Relaxed structures from a DFT study of the reaction P-O + HCl → P-Cl + H-O of one molecule with one P-O bond in phosphosilicate glass with one P to eight Si (modelled as Si32P4O74)

They can include metastable forms, forms that only their symmetry keeps from distorting, and reference structures, such as a clean host or a free molecule. Many lattices were held, and may come from another functional. Learned potentials proposed many of the starting structures, and made any amorphous part.

A cell of the film after the reaction (1 Cl, 1 H, 74 O, 4 P and 32 Si atoms), relaxed in r2SCAN+rVV10:
112
Lattice="12.1253 0.0608 -0.2685 0.059 11.2453 0.1404 -0.2671 0.1407 11.6367" pbc="T T T"
Si 5.795 1.285 -0.093
O 10.871 3.85 -0.097
Si 8.954 9.865 0.038
O 5.006 8.771 0.24
Si 6.457 8.051 0.326
O 2.416 3.868 0.391
O 7.539 9.24 0.527
O 7.115 1.924 0.617
O 5.323 0.042 0.832
Si 4.314 10.077 0.888
Si 3.619 2.984 0.991
O 9.725 7.102 1.002
O 0.992 0.174 1.254
O 9.71 10.301 1.402
O 6.423 6.942 1.48
O 3.04 1.726 1.814
O 4.443 3.966 1.961
O 11.684 6.157 2.021
Si 7.683 2.216 2.12
O 8.604 3.545 2.235
Si 1.665 1.104 2.4
P 10.376 6.909 2.421
O 3.831 9.708 2.376
H 0.415 6.593 2.486
O 8.6 1.009 2.646
O 0.683 2.326 2.771
Si 9.374 10.796 2.919
Si 6.103 6.754 3.044
O 6.382 2.536 3.079
O 9.459 5.849 3.091
Si 5.388 3.81 3.247
O 10.499 8.148 3.178
O 1.665 6.968 3.328
O 6.203 5.196 3.414
Si 9.375 4.265 3.453
O 4.664 7.418 3.458
O 2.051 0.265 3.701
O 10.866 3.709 3.651
Si 4.335 8.995 3.735
O 8.279 9.933 3.705
O 7.247 7.539 3.851
O 10.698 10.874 3.852
Si 0.272 3.229 4.025
O 1.248 4.566 4.029
O 5.735 9.661 4.237
P 1.419 6.045 4.44
O 4.431 3.659 4.549
Si 7.219 9.034 4.458
O 3.204 9.288 4.848
O 8.593 4.083 4.855
Si 2.224 10.551 5.123
Cl 11.969 6.575 5.295
Si 11.334 10.496 5.295
O 0.567 2.404 5.373
O 2.623 6.103 5.451
O 0.758 9.976 5.453
O 7.535 8.866 6.03
O 11.206 0.58 6.067
Si 4.842 3.68 6.11
O 2.757 0.194 6.207
O 6.37 4.094 6.239
Si 7.893 4.616 6.206
O 8.059 6.219 6.239
O 10.566 9.369 6.174
Si 11.868 1.997 6.409
O 4.446 2.257 6.692
O 10.672 3.031 6.715
O 1.551 4.349 6.938
P 2.587 5.363 6.879
O 4.054 4.861 6.968
Si 7.838 7.615 7.01
Si 3.758 0.908 7.243
O 8.495 4.008 7.581
O 2.453 6.561 7.843
Si 10.273 9.179 7.76
O 5.012 11.155 7.772
O 9.127 8.04 7.887
O 0.58 1.789 8.037
O 6.549 7.377 7.953
Si 9.825 3.257 8.061
O 7.47 0.451 8.175
O 9.88 10.587 8.431
O 3.021 1.279 8.624
O 11.565 8.639 8.575
O 9.54 1.902 8.883
Si 6.132 11.167 8.925
Si 8.877 0.435 8.982
O 10.71 4.248 8.995
O 4.278 7.849 9.137
Si 1.703 2.029 9.151
Si 5.87 8.061 9.228
Si 2.862 7.151 9.328
O 1.99 3.586 9.448
O 6.271 9.621 9.367
O 1.787 8.223 9.821
O 5.738 0.889 10.039
Si 0.306 8.73 10.197
O 2.844 5.892 10.336
O 10.089 6.189 10.317
P 10.922 4.847 10.412
O 1.269 1.407 10.572
Si 1.813 4.673 10.612
O 0.295 5.276 10.6
O 6.435 7.381 10.583
O 9.407 8.861 10.743
O 0.357 10.255 10.712
O 8.619 11.281 10.673
Si 10.205 7.543 11.22
O 11.777 7.938 11.161
O 4.345 2.544 11.485
Si 1.31 11.264 11.529
O 2.797 10.628 11.598

A cell of the film with the gas or its products, at a minimum along the reaction's path (1 Cl, 1 H, 74 O, 4 P and 32 Si atoms), relaxed in r2SCAN+rVV10:
112
Lattice="12.0731 -0.0934 -0.0073 -0.094 11.4388 0.0469 -0.0072 0.0464 11.8446" pbc="T T T"
O 0.385 0.625 0.087
O 3.032 1.034 0.078
Si 4.111 5.926 0.144
O 5.572 1.644 0.324
O 1.323 3.045 0.339
Si 8.559 10.165 0.424
O 9.945 10.979 0.36
Si 7.15 1.406 0.463
O 7.62 4.821 0.494
O 7.338 11.232 0.533
Si 1.603 1.479 0.646
Si 1.477 4.589 0.696
O 3.989 9.86 0.743
O 10.005 2.695 0.776
P 6.958 6.078 0.801
O 3.035 4.973 0.873
Cl 10.43 7.003 1.008
O 5.423 5.979 1.117
H 11.567 7.379 1.624
O 7.657 2.169 1.813
O 8.546 9.279 1.778
O 6.019 8.829 2.033
O 7.539 6.795 2.074
O 1.592 1.199 2.229
Si 9.176 2.619 2.176
O 0.743 4.817 2.152
Si 4.633 9.602 2.18
O 0.796 7.367 2.467
Si 7.467 8.366 2.542
O 4.875 11.023 2.946
O 9.451 4.007 2.99
P 0.656 6.045 3.102
O 3.659 8.678 3.104
O 9.66 1.455 3.183
Si 1.102 0.322 3.467
O 11.519 11.278 3.544
O 1.767 10.358 3.628
O 11.363 5.766 3.819
O 1.793 5.781 4.141
O 7.649 8.519 4.142
Si 10.257 0.366 4.19
Si 10.356 4.528 4.216
Si 2.801 9.353 4.308
O 9.131 10.615 4.543
Si 5.033 11.146 4.557
O 1.501 1.281 4.704
O 11.342 3.374 4.796
O 4.8 1.257 4.928
O 6.523 10.763 5.002
Si 7.85 9.83 5.104
O 2.05 8.223 5.19
O 3.881 10.197 5.211
O 4.089 6.626 5.328
Si 2.463 6.666 5.34
O 9.41 5.026 5.432
O 10.613 1.017 5.638
Si 11.195 2.44 6.126
O 5.091 3.376 6.136
Si 1.695 1.391 6.274
P 4.668 1.89 6.355
O 3.139 2.024 6.62
O 6.151 5.685 6.638
Si 5.042 6.848 6.635
O 1.912 5.982 6.699
O 5.805 8.247 6.71
O 8.035 9.442 6.676
O 7.639 3.559 6.782
Si 9.073 4.297 6.847
O 0.546 2.337 6.874
O 1.512 11.291 6.885
O 10.189 3.165 7.148
Si 6.183 4.144 7.098
O 5.41 1.213 7.41
Si 6.867 8.97 7.709
O 4.064 6.789 7.931
O 9.064 5.355 8.05
Si 2.704 5.921 8.116
O 3.51 10.529 8.072
P 2.02 10.912 8.315
O 6.117 10.193 8.443
O 3.162 4.424 8.52
O 1.27 9.571 8.624
O 5.775 4.03 8.652
O 7.389 7.988 8.888
Si 4.723 10.461 9.187
O 1.916 0.529 9.263
O 11.371 5.571 9.282
O 1.811 6.546 9.276
Si 4.415 4.127 9.525
Si 9.778 5.383 9.502
O 4.855 0.283 10.111
Si 0.443 6.42 10.12
O 4.316 9.169 10.094
Si 0.611 9.392 10.141
O 9.173 6.683 10.241
O 11.5 10.382 10.222
O 4.093 2.786 10.301
O 9.59 3.983 10.262
O -0.042 7.941 10.322
O 10.49 1.464 10.38
Si 8.019 7.792 10.369
O 4.55 5.364 10.565
O 8.433 9.241 10.96
Si 11.138 0.171 11.125
Si 4.365 1.434 11.117
O 7.989 2.048 11.052
Si 9.516 2.596 11.058
O 1.863 9.482 11.167
Si 3.386 8.986 11.403
O 0.776 5.591 11.461
O 6.948 7.194 11.475
O 3.453 7.431 11.826

A cell of the film with the gas or its products, at a minimum along the reaction's path (1 Cl, 1 H, 74 O, 4 P and 32 Si atoms), relaxed in r2SCAN+rVV10:
112
Lattice="12.0731 -0.0934 -0.0073 -0.094 11.4388 0.0469 -0.0072 0.0464 11.8446" pbc="T T T"
O 0.38 0.689 0.107
O 3.032 1.019 0.089
Si 4.048 5.997 0.205
O 5.564 1.623 0.353
O 1.378 3.06 0.438
O 9.958 11.034 0.424
Si 7.137 1.381 0.48
O 7.524 4.875 0.524
Si 8.599 10.181 0.482
Si 1.439 4.634 0.632
O 7.347 11.209 0.572
Si 1.626 1.481 0.689
O 4.069 9.912 0.73
O 9.961 2.76 0.784
P 6.898 6.148 0.846
O 2.951 5.092 0.968
Cl 10.439 6.599 0.963
O 5.366 6.099 1.173
O 7.632 2.136 1.833
O 8.631 9.25 1.811
O 0.393 4.977 1.868
O 7.525 6.841 2.117
O 6.08 8.941 2.095
O 1.649 1.114 2.25
Si 9.136 2.623 2.181
Si 4.673 9.69 2.191
P 11.836 6.244 2.315
O 0.721 7.437 2.43
Si 7.5 8.413 2.602
O 9.294 4.007 3.019
O 4.887 11.111 2.966
H 2.054 6.444 3.102
O 3.686 8.757 3.08
O 9.703 1.474 3.153
Si 1.142 0.31 3.527
O 11.044 5.907 3.612
O 11.552 11.306 3.598
O 2.371 5.827 3.794
O 1.764 10.339 3.784
Si 10.297 0.438 4.213
Si 10.211 4.613 4.195
O 7.713 8.578 4.197
Si 2.872 9.349 4.362
O 9.174 10.695 4.601
Si 5.069 11.21 4.578
O 1.544 1.335 4.71
O 11.305 3.558 4.763
O 4.837 1.318 4.968
O 6.567 10.828 5.004
Si 2.765 6.581 5.143
O 2.239 8.133 5.202
Si 7.893 9.904 5.151
O 3.954 10.225 5.235
O 4.39 6.687 5.283
O 9.299 5.089 5.445
O 10.646 1.174 5.619
Si 11.229 2.605 6.089
O 5.126 3.437 6.209
Si 1.714 1.49 6.278
P 4.698 1.947 6.395
O 2.186 5.763 6.432
O 3.168 2.079 6.648
Si 5.184 6.869 6.671
O 8.084 9.548 6.73
O 0.589 2.501 6.816
O 6.293 5.705 6.774
O 5.903 8.286 6.775
O 7.665 3.522 6.891
Si 9.048 4.357 6.88
O 1.476 11.409 6.931
O 10.248 3.309 7.152
Si 6.225 4.158 7.206
O 5.434 1.261 7.45
Si 6.924 9.053 7.761
Si 2.754 5.873 7.944
O 4.113 6.766 7.891
O 8.994 5.421 8.081
O 3.494 10.623 8.075
P 2.007 11.007 8.346
O 6.128 10.258 8.47
O 3.165 4.437 8.563
O 1.264 9.661 8.65
O 5.777 4.056 8.751
O 1.701 6.584 8.912
O 7.447 8.075 8.942
O 11.308 5.622 9.241
Si 4.716 10.524 9.178
O 1.913 0.611 9.31
Si 9.735 5.412 9.518
Si 4.396 4.17 9.593
Si 0.485 6.43 9.945
O 4.859 0.34 10.106
O 4.298 9.227 10.076
Si 0.633 9.431 10.169
O 9.558 4.001 10.263
O 9.158 6.692 10.323
O 0.053 7.94 10.325
O 11.489 10.382 10.291
O 10.474 1.482 10.404
O 4.071 2.837 10.382
Si 8.028 7.834 10.425
O 4.497 5.402 10.644
O 8.517 9.252 11.023
Si 4.357 1.457 11.14
O 7.971 2.037 11.07
Si 9.489 2.613 11.067
Si 11.139 0.203 11.162
O 0.937 5.528 11.204
O 1.876 9.574 11.198
Si 3.399 9.059 11.409
O 6.928 7.272 11.524
O 3.409 7.502 11.82

A cell of the film after the reaction (1 Cl, 1 H, 74 O, 4 P and 32 Si atoms), relaxed in r2SCAN+rVV10:
112
Lattice="12.0731 -0.0934 -0.0073 -0.094 11.4388 0.0469 -0.0072 0.0464 11.8446" pbc="T T T"
O 0.374 0.687 0.132
O 3.029 1.012 0.071
Si 4.051 5.993 0.201
O 5.559 1.627 0.344
O 9.949 11.036 0.431
Si 7.131 1.386 0.48
O 1.381 3.054 0.457
O 7.534 4.875 0.518
Si 8.59 10.184 0.483
Si 1.439 4.631 0.634
O 7.338 11.213 0.576
Si 1.634 1.472 0.696
O 4.082 9.913 0.719
O 9.956 2.757 0.799
P 6.902 6.144 0.843
O 2.951 5.092 0.965
Cl 10.443 6.612 0.963
O 5.371 6.086 1.167
O 7.617 2.145 1.833
O 8.617 9.25 1.81
O 0.392 4.982 1.868
O 7.526 6.837 2.116
O 6.066 8.924 2.109
Si 9.12 2.627 2.192
Si 4.668 9.692 2.187
O 1.69 1.089 2.252
P 11.835 6.247 2.317
O 0.722 7.439 2.438
Si 7.494 8.408 2.604
O 9.283 4.013 3.026
O 4.894 11.113 2.958
H 2.037 6.459 3.106
O 3.659 8.777 3.07
O 9.668 1.478 3.174
Si 1.143 0.317 3.534
O 11.041 5.908 3.613
O 11.548 11.337 3.568
O 2.373 5.837 3.786
O 1.741 10.341 3.838
Si 10.297 0.441 4.213
Si 10.206 4.616 4.199
O 7.716 8.574 4.198
Si 2.872 9.355 4.373
O 9.193 10.682 4.606
Si 5.081 11.213 4.569
O 1.53 1.357 4.707
O 11.3 3.558 4.763
O 4.842 1.32 4.958
O 6.582 10.836 4.991
Si 2.773 6.578 5.14
Si 7.902 9.902 5.148
O 2.257 8.132 5.215
O 3.972 10.225 5.231
O 4.399 6.672 5.277
O 9.3 5.092 5.454
O 10.659 1.17 5.621
Si 11.231 2.605 6.09
O 5.129 3.437 6.204
Si 1.712 1.499 6.277
P 4.701 1.946 6.387
O 2.189 5.758 6.425
O 3.172 2.078 6.64
Si 5.188 6.862 6.666
O 8.084 9.546 6.727
O 0.592 2.512 6.82
O 6.3 5.701 6.777
O 5.905 8.28 6.769
O 7.666 3.515 6.889
Si 9.048 4.353 6.885
O 1.471 11.416 6.927
O 10.246 3.303 7.154
Si 6.227 4.152 7.205
O 5.437 1.257 7.439
Si 6.923 9.05 7.756
Si 2.755 5.87 7.937
O 4.114 6.763 7.884
O 8.989 5.41 8.092
O 3.486 10.628 8.072
P 1.999 11.014 8.344
O 6.124 10.257 8.458
O 3.166 4.433 8.554
O 5.777 4.048 8.748
O 1.256 9.668 8.651
O 1.703 6.579 8.909
O 7.445 8.075 8.94
O 11.307 5.626 9.24
Si 4.714 10.524 9.168
O 1.905 0.62 9.306
Si 9.736 5.412 9.525
Si 4.394 4.168 9.587
Si 0.489 6.426 9.944
O 4.861 0.34 10.096
O 4.299 9.225 10.066
Si 0.636 9.431 10.173
O 9.567 4.003 10.278
O 9.16 6.697 10.325
O 0.063 7.937 10.328
O 11.491 10.38 10.308
O 10.48 1.485 10.418
O 4.064 2.835 10.374
Si 8.027 7.836 10.424
O 4.494 5.399 10.637
O 8.51 9.256 11.022
Si 4.355 1.454 11.129
O 7.973 2.038 11.074
Si 9.492 2.614 11.079
Si 11.139 0.203 11.177
O 0.937 5.517 11.199
O 1.884 9.575 11.196
Si 3.406 9.059 11.403
O 6.929 7.272 11.524
O 3.418 7.501 11.818

A cell of the film with the gas or its products, at a minimum along the reaction's path (1 Cl, 1 H, 74 O, 4 P and 32 Si atoms), relaxed in r2SCAN+rVV10:
112
Lattice="12.1253 0.0608 -0.2685 0.059 11.2453 0.1404 -0.2671 0.1407 11.6367" pbc="T T T"
Si 11.075 7.281 0.012
O 11.639 4.033 0.076
O 3.183 10.555 0.124
Si 9.019 9.633 0.237
Cl 10.447 1.547 0.338
H 11.061 2.764 0.277
Si 6.369 7.899 0.29
O 5.013 8.762 0.369
O 7.152 2.127 0.532
O 7.633 8.867 0.539
O 5.551 0.084 0.624
Si 3.524 3.172 0.785
Si 4.504 10.169 0.952
O 1.039 0.076 1.323
O 6.274 6.715 1.375
O 10.962 6.704 1.531
O 2.689 2.074 1.606
O 9.498 10.341 1.579
O 4.305 4.09 1.857
Si 7.604 2.35 2.082
O 8.503 3.693 2.311
Si 1.604 1.17 2.376
O 1.71 6.422 2.454
O 4.267 9.987 2.531
O 8.436 1.153 2.738
O 6.226 2.603 2.932
O 0.383 2.046 2.95
Si 5.956 6.732 2.961
P 10.568 6.926 3.027
Si 9.104 10.906 3.032
Si 5.209 3.835 3.161
O 4.553 7.48 3.34
O 9.515 5.84 3.35
O 10.152 8.265 3.386
O 5.995 5.213 3.481
O 2.357 0.48 3.614
Si 9.244 4.247 3.63
O 7.872 10.087 3.648
P 1.196 5.898 3.698
O 7.147 7.535 3.686
O 10.692 3.588 3.848
O 1.101 4.358 3.837
O 11.858 6.453 3.832
Si 4.343 9.026 3.829
O 10.382 10.903 4.009
Si 0.103 3.085 4.131
O 4.282 3.539 4.454
Si 7.185 8.937 4.494
O 3.005 9.318 4.688
O 5.636 9.382 4.753
O 8.353 4.031 4.962
O 2.049 6.353 4.955
Si 2.25 10.724 5.003
O 0.691 10.444 5.254
Si 11.247 10.646 5.336
O 0.483 2.445 5.559
O 7.988 8.68 5.856
Si 4.506 3.833 6.025
O 2.882 0.191 6.134
O 10.915 0.707 6.117
O 10.889 9.359 6.25
O 6.053 4.175 6.34
Si 7.645 4.496 6.349
P 2.17 5.758 6.43
O 3.621 5.16 6.456
O 7.94 6.071 6.502
Si 11.757 1.998 6.572
O 3.953 2.561 6.818
O 1.083 4.866 6.801
Si 8.074 7.585 7.03
O 10.723 3.121 7.096
Si 3.752 1.003 7.204
O 2.273 7.067 7.271
O 5.19 0.329 7.42
O 8.259 3.704 7.632
O 9.466 7.822 7.809
Si 10.549 9.024 7.792
O 6.858 7.881 8.01
O 0.566 1.491 8.066
Si 9.618 3.11 8.268
O 7.647 11.273 8.313
O 3.019 0.945 8.649
O 4.368 7.752 8.566
O 11.807 8.484 8.645
O 10.077 10.364 8.551
Si 2.881 7.254 8.794
O 9.446 1.657 8.929
Si 6.138 11.281 8.871
Si 1.733 1.788 9.126
O 2.07 3.358 9.122
Si 5.791 8.235 9.121
Si 9.004 11.367 9.183
O 10.159 4.113 9.453
O 2.8 5.82 9.514
O 5.76 9.819 9.461
O 2.101 8.335 9.682
O 5.922 1.171 9.886
O 0.291 5.125 9.953
Si 1.871 4.635 10.063
Si 0.614 8.674 10.199
P 11.087 4.85 10.433
O 6.178 7.4 10.451
O 1.326 1.368 10.625
O 10.342 6.2 10.649
O 0.537 10.183 10.745
O 8.619 10.85 10.674
Si 5.612 1.57 11.427
O 4.328 2.569 11.448
O 9.832 8.654 11.403
O 0.18 7.725 11.454
O 2.288 4.273 11.566
Si 1.403 11.231 11.609

A cell of the film with the gas or its products, at a minimum along the reaction's path (1 Cl, 1 H, 74 O, 4 P and 32 Si atoms), relaxed in r2SCAN+rVV10:
112
Lattice="12.1253 0.0608 -0.2685 0.059 11.2453 0.1404 -0.2671 0.1407 11.6367" pbc="T T T"
O 10.105 8.503 -0.028
Si 10.892 7.119 0.086
Cl 10.885 3.471 0.25
Si 6.446 7.922 0.287
O 5.041 8.717 0.33
O 3.086 10.394 0.341
Si 9.061 9.678 0.361
O 7.239 1.932 0.635
O 7.641 8.957 0.649
O 5.555 11.279 0.668
Si 3.572 3.129 0.82
Si 4.522 10.094 0.981
O 0.848 0.187 1.214
O 6.317 6.691 1.319
O 2.731 1.986 1.59
O 10.917 6.534 1.616
O 9.54 10.483 1.654
O 4.29 4.063 1.918
Si 7.621 2.313 2.164
Si 1.548 1.161 2.307
O 8.465 3.699 2.342
O 1.668 6.59 2.645
O 4.469 9.94 2.582
O 8.542 1.211 2.891
O 0.401 2.135 2.899
Si 6.013 6.698 2.906
O 6.22 2.557 2.971
P 10.502 6.903 3.075
Si 5.233 3.82 3.191
Si 9.169 10.937 3.154
O 4.607 7.413 3.336
O 10.102 8.277 3.295
O 2.214 0.329 3.502
O 6.063 5.185 3.452
O 9.437 5.857 3.477
O 7.205 7.551 3.571
Si 9.2 4.246 3.665
O 10.669 3.613 3.832
P 1.129 5.983 3.838
O 7.941 10.113 3.778
O 1.065 4.433 3.888
Si 4.432 8.951 3.858
O 11.768 6.482 3.951
Si 0.086 3.13 4.114
O 10.481 10.891 4.093
O 4.298 3.55 4.481
Si 7.261 8.869 4.505
O 3.052 9.246 4.647
O 5.707 9.263 4.829
O 8.305 3.995 4.978
Si 2.293 10.65 4.958
O 1.921 6.387 5.149
O 0.776 10.369 5.409
Si 11.322 10.615 5.439
O 0.456 2.462 5.527
O 8.1 8.466 5.809
O 3.082 0.182 5.951
Si 4.493 3.819 6.057
O 11.009 0.677 6.221
O 10.88 9.332 6.321
O 6.013 4.247 6.366
Si 7.624 4.403 6.394
O 3.55 5.096 6.49
Si 11.799 2.03 6.59
P 2.132 5.731 6.58
O 8.069 5.922 6.717
O 3.989 2.519 6.831
O 1.045 4.842 6.988
Si 3.868 0.933 7.126
O 10.713 3.103 7.117
Si 8.1 7.494 7.086
O 5.349 0.362 7.377
O 8.149 3.376 7.535
O 2.313 6.988 7.468
O 6.772 7.851 7.897
O 9.419 7.862 7.943
Si 10.576 8.995 7.873
O 0.702 1.64 8.029
Si 9.56 3.052 8.246
O 7.795 11.329 8.368
O 3.075 0.723 8.524
O 11.855 8.391 8.644
O 4.362 7.886 8.733
O 10.195 10.351 8.662
H 0.371 4.978 8.803
Si 6.26 11.339 8.862
Si 2.993 7.129 8.977
Si 1.897 1.673 9.091
O 9.596 1.665 9.081
Si 5.86 8.287 9.122
O 2.468 3.164 9.23
O 9.905 4.291 9.264
Si 9.126 11.373 9.278
O 5.901 9.872 9.44
O 3.197 5.644 9.56
O 0.609 5.019 9.75
O 6.004 1.215 9.883
O 2.072 8.02 9.934
Si 2.119 4.515 10.039
Si 0.56 8.421 10.293
O 6.378 7.493 10.431
O 1.39 1.117 10.508
P 9.384 4.661 10.688
O 9.841 6.14 10.842
O 8.747 10.885 10.776
O 7.972 4.419 10.922
O 0.506 9.919 10.897
Si 5.675 1.54 11.441
O -0.026 7.41 11.417
O 4.437 2.587 11.515
O 2.314 4.21 11.608
Si 1.352 11.078 11.622

A cell of the film after the reaction (1 Cl, 1 H, 74 O, 4 P and 32 Si atoms), relaxed in r2SCAN+rVV10:
112
Lattice="12.1253 0.0608 -0.2685 0.059 11.2453 0.1404 -0.2671 0.1407 11.6367" pbc="T T T"
O 10.101 8.494 -0.031
Si 10.905 7.121 0.09
Cl 10.907 3.464 0.256
Si 6.446 7.921 0.285
O 5.04 8.716 0.325
O 3.095 10.404 0.314
Si 9.06 9.672 0.356
O 7.231 1.944 0.632
O 7.639 8.956 0.648
O 5.561 11.278 0.67
Si 3.568 3.126 0.819
Si 4.522 10.095 0.971
O 0.865 0.172 1.23
O 6.318 6.691 1.317
O 2.732 1.985 1.594
O 10.924 6.534 1.619
O 9.544 10.478 1.647
O 4.295 4.059 1.912
Si 7.619 2.316 2.161
Si 1.556 1.156 2.318
O 8.468 3.699 2.344
O 1.674 6.587 2.645
O 4.451 9.939 2.571
O 8.54 1.208 2.879
O 0.403 2.127 2.904
Si 6.013 6.697 2.904
O 6.221 2.557 2.976
P 10.51 6.901 3.08
Si 9.167 10.935 3.144
Si 5.232 3.819 3.19
O 4.607 7.414 3.329
O 10.111 8.275 3.301
O 6.062 5.184 3.45
O 2.232 0.342 3.521
O 9.444 5.855 3.48
O 7.206 7.546 3.572
Si 9.204 4.244 3.666
O 10.673 3.609 3.832
P 1.136 5.979 3.838
Si 4.428 8.952 3.849
O 7.939 10.109 3.764
O 1.069 4.428 3.884
O 11.777 6.479 3.954
Si 0.089 3.126 4.116
O 10.474 10.888 4.089
O 4.293 3.554 4.478
Si 7.26 8.869 4.497
O 3.054 9.246 4.647
O 5.706 9.268 4.815
O 8.31 3.992 4.98
Si 2.292 10.646 4.966
O 1.932 6.38 5.148
O 0.769 10.358 5.39
Si 11.318 10.608 5.431
O 0.46 2.46 5.529
O 8.096 8.473 5.805
O 3.058 0.163 5.984
Si 4.489 3.814 6.055
O 11.009 0.671 6.212
O 10.883 9.325 6.317
O 6.014 4.226 6.364
Si 7.623 4.399 6.392
O 3.556 5.095 6.499
Si 11.802 2.02 6.588
P 2.136 5.727 6.581
O 8.05 5.923 6.71
O 3.973 2.514 6.821
O 1.047 4.839 6.986
Si 3.857 0.933 7.139
O 10.719 3.095 7.119
Si 8.095 7.495 7.079
O 5.34 0.365 7.381
O 8.156 3.38 7.537
O 2.312 6.985 7.469
O 9.422 7.849 7.93
O 6.775 7.862 7.896
Si 10.574 8.988 7.867
O 0.702 1.618 8.026
Si 9.565 3.046 8.247
O 7.789 11.329 8.364
O 3.081 0.744 8.551
O 4.363 7.884 8.728
O 11.849 8.388 8.65
O 10.185 10.344 8.651
H 0.341 5.006 8.833
Si 6.256 11.339 8.863
Si 2.99 7.136 8.978
Si 1.887 1.684 9.1
O 9.595 1.658 9.079
Si 5.86 8.29 9.121
O 2.432 3.186 9.224
O 9.918 4.279 9.269
Si 9.121 11.366 9.272
O 5.896 9.874 9.442
O 3.19 5.656 9.576
O 0.599 5.058 9.773
O 6.004 1.217 9.883
O 2.074 8.041 9.926
Si 2.104 4.533 10.049
Si 0.561 8.435 10.293
O 6.379 7.492 10.428
O 1.377 1.139 10.521
P 9.408 4.657 10.694
O 9.877 6.132 10.838
O 8.744 10.877 10.769
O 7.996 4.425 10.939
O 0.503 9.937 10.886
Si 5.671 1.542 11.44
O -0.01 7.432 11.433
O 4.426 2.581 11.507
O 2.306 4.209 11.613
Si 1.354 11.088 11.621

A cell of the film with the gas or its products, at a minimum along the reaction's path (1 Cl, 1 H, 74 O, 4 P and 32 Si atoms), relaxed in r2SCAN+rVV10:
112
Lattice="12.0731 -0.0934 -0.0073 -0.094 11.4388 0.0469 -0.0072 0.0464 11.8446" pbc="T T T"
O 2.978 1.105 0.079
O 0.336 0.663 0.18
Si 4.028 5.974 0.17
O 5.517 1.717 0.273
O 1.252 3.115 0.335
O 7.53 4.866 0.449
Si 8.488 10.234 0.392
O 9.853 11.079 0.355
Si 7.087 1.461 0.468
O 7.254 11.279 0.545
Si 1.559 1.558 0.671
Si 1.376 4.657 0.732
O 3.969 9.905 0.743
O 9.927 2.797 0.849
P 6.89 6.13 0.774
O 2.939 5.041 0.902
O 5.361 6.043 1.123
O 8.537 9.276 1.702
O 7.564 2.203 1.841
O 7.537 6.836 2.027
O 5.989 8.861 2.046
Si 9.072 2.672 2.23
O 0.627 4.869 2.175
Si 4.601 9.639 2.183
O 1.585 1.329 2.263
O 0.67 7.437 2.339
Si 7.453 8.407 2.512
P 0.484 6.175 3.035
O 4.859 11.059 2.95
O 9.276 4.057 3.065
O 3.609 8.73 3.102
O 9.575 1.504 3.222
O 11.599 -0.034 3.529
Si 1.092 0.43 3.486
O 1.757 10.463 3.609
O 11.142 5.904 3.686
O 7.675 8.585 4.102
Si 10.236 0.461 4.237
Si 10.233 4.651 4.222
O 1.535 5.907 4.184
Si 2.749 9.423 4.298
O 9.14 10.685 4.623
Si 5.014 11.166 4.561
O 1.522 1.359 4.736
O 11.277 3.54 4.792
O 4.774 1.274 4.949
O 6.508 10.794 5.004
Si 7.846 9.868 5.109
O 1.947 8.335 5.185
O 3.851 10.23 5.213
O 3.916 6.669 5.326
Si 2.284 6.759 5.348
O 9.331 5.163 5.47
O 10.618 1.165 5.651
Si 11.177 2.601 6.124
O 5.053 3.391 6.14
Si 1.656 1.473 6.31
P 4.655 1.908 6.368
O 6.018 5.737 6.585
Si 4.907 6.899 6.602
O 3.14 1.998 6.703
O 1.764 6.115 6.744
O 5.716 8.273 6.669
O 7.972 9.404 6.662
O 7.587 3.672 6.808
O 0.546 2.498 6.851
Si 9.021 4.418 6.884
O 1.38 11.386 6.941
Si 6.112 4.221 7.093
O 10.185 3.33 7.16
O 5.442 1.244 7.41
Si 6.785 8.968 7.684
H 7.151 0.97 7.862
O 3.967 6.865 7.928
O 8.979 5.451 8.114
Si 2.597 6.02 8.138
O 3.401 10.597 8.078
Cl 8.411 0.793 8.158
O 5.992 10.172 8.413
P 1.914 10.98 8.355
O 3.055 4.514 8.52
O 5.675 4.115 8.639
O 1.174 9.635 8.672
O 7.324 8.001 8.875
Si 4.621 10.474 9.183
O 1.836 0.589 9.318
O 11.31 5.681 9.291
O 1.748 6.642 9.339
Si 4.312 4.19 9.515
Si 9.725 5.475 9.55
O 4.786 0.307 10.098
O 4.208 9.193 10.092
O 4.011 2.812 10.234
Si 0.371 6.507 10.168
Si 0.534 9.466 10.203
O 9.559 4.083 10.327
O 9.151 6.777 10.332
O 11.439 10.471 10.27
Si 7.952 7.857 10.362
O 11.945 7.926 10.415
O 10.51 1.599 10.459
O 4.452 5.393 10.592
O 8.352 9.321 10.922
Si 4.299 1.481 11.086
O 7.967 2.114 11.096
Si 9.482 2.691 11.117
Si 11.096 0.266 11.175
O 1.799 9.557 11.21
Si 3.313 9.034 11.428
O 0.644 5.656 11.505
O 6.867 7.256 11.457
O 3.379 7.481 11.851
